Relaxed point defects in In2O3 (Ia-3)

Each is one defect in a periodic cell, named by the atoms that it adds and removes. Nearby atoms may have rearranged, and its site needn't be the most stable one. Unless it was free, the lattice is the bulk crystal's, which may come from another functional.

One O vacancy (In32O47), relaxed in r2SCAN:
79
Lattice="0 0 -10.1578 0 10.1578 0 10.1578 0 0" pbc="T T T"
In 2.541 4.736 -10.155
In 2.55 9.827 -10.147
In 5.091 2.549 -9.813
In 0.005 7.619 -9.811
O 6.657 3.886 -9.055
O 3.529 1.205 -8.976
O 9.058 1.57 -8.958
O 1.576 6.283 -9.038
O 6.207 6.66 -8.97
O 3.978 8.592 -8.962
O 8.602 8.965 -9.041
O 1.138 3.501 -8.937
O 6.294 1.118 -8.593
O 3.894 3.981 -8.586
O 8.968 6.192 -8.59
O 1.211 9.053 -8.58
In 9.83 0.006 -7.614
In 7.64 2.548 -7.632
In 2.572 2.575 -7.57
In 0.349 5.086 -7.614
In 5.431 5.102 -7.629
In 2.543 7.632 -7.617
In 7.637 7.615 -7.619
In 4.771 10.139 -7.636
O 6.295 9.028 -6.653
O 1.246 1.123 -6.624
O 8.961 3.969 -6.645
O 3.886 6.227 -6.648
O 6.189 3.502 -6.319
O 1.125 6.665 -6.273
O 9.052 8.593 -6.274
O 8.611 1.201 -6.197
O 1.559 3.899 -6.172
O 6.653 6.274 -6.198
O 3.534 9.039 -6.201
In 10.154 2.549 -5.409
In 5.091 7.622 -5.418
In 7.602 4.724 -5.078
In 2.54 5.441 -5.069
In 7.625 9.823 -5.078
In 2.493 0.319 -5.038
In 5.016 2.504 -4.845
In 10.146 7.61 -4.728
O 6.631 1.196 -3.978
O 3.486 3.881 -3.96
O 8.578 6.27 -3.964
O 1.087 1.566 -3.856
O 9.028 3.51 -3.878
O 3.961 6.658 -3.881
O 6.199 8.587 -3.884
O 1.556 8.944 -3.948
O 3.858 1.101 -3.554
O 6.238 3.929 -3.555
O 1.19 6.196 -3.499
O 8.957 9.04 -3.503
In 5.421 0.002 -2.553
In 7.594 2.539 -2.553
In 4.736 5.062 -2.552
In 2.532 2.544 -2.537
In 9.806 5.075 -2.539
In 2.537 7.612 -2.525
In 7.616 7.615 -2.542
In 0.33 10.152 -2.515
O 8.955 1.124 -1.566
O 1.192 3.967 -1.558
O 6.276 6.183 -1.584
O 3.88 9.051 -1.571
O 6.185 1.564 -1.202
O 3.959 3.5 -1.194
O 9.044 6.652 -1.198
O 1.122 8.594 -1.184
O 1.579 1.203 -1.1
O 8.58 3.878 -1.123
O 3.514 6.272 -1.117
O 6.65 8.957 -1.121
In 5.084 7.615 -0.356
In 0.003 2.549 -0.336
In 7.627 0.34 -0.008
In 7.622 5.425 -0.009
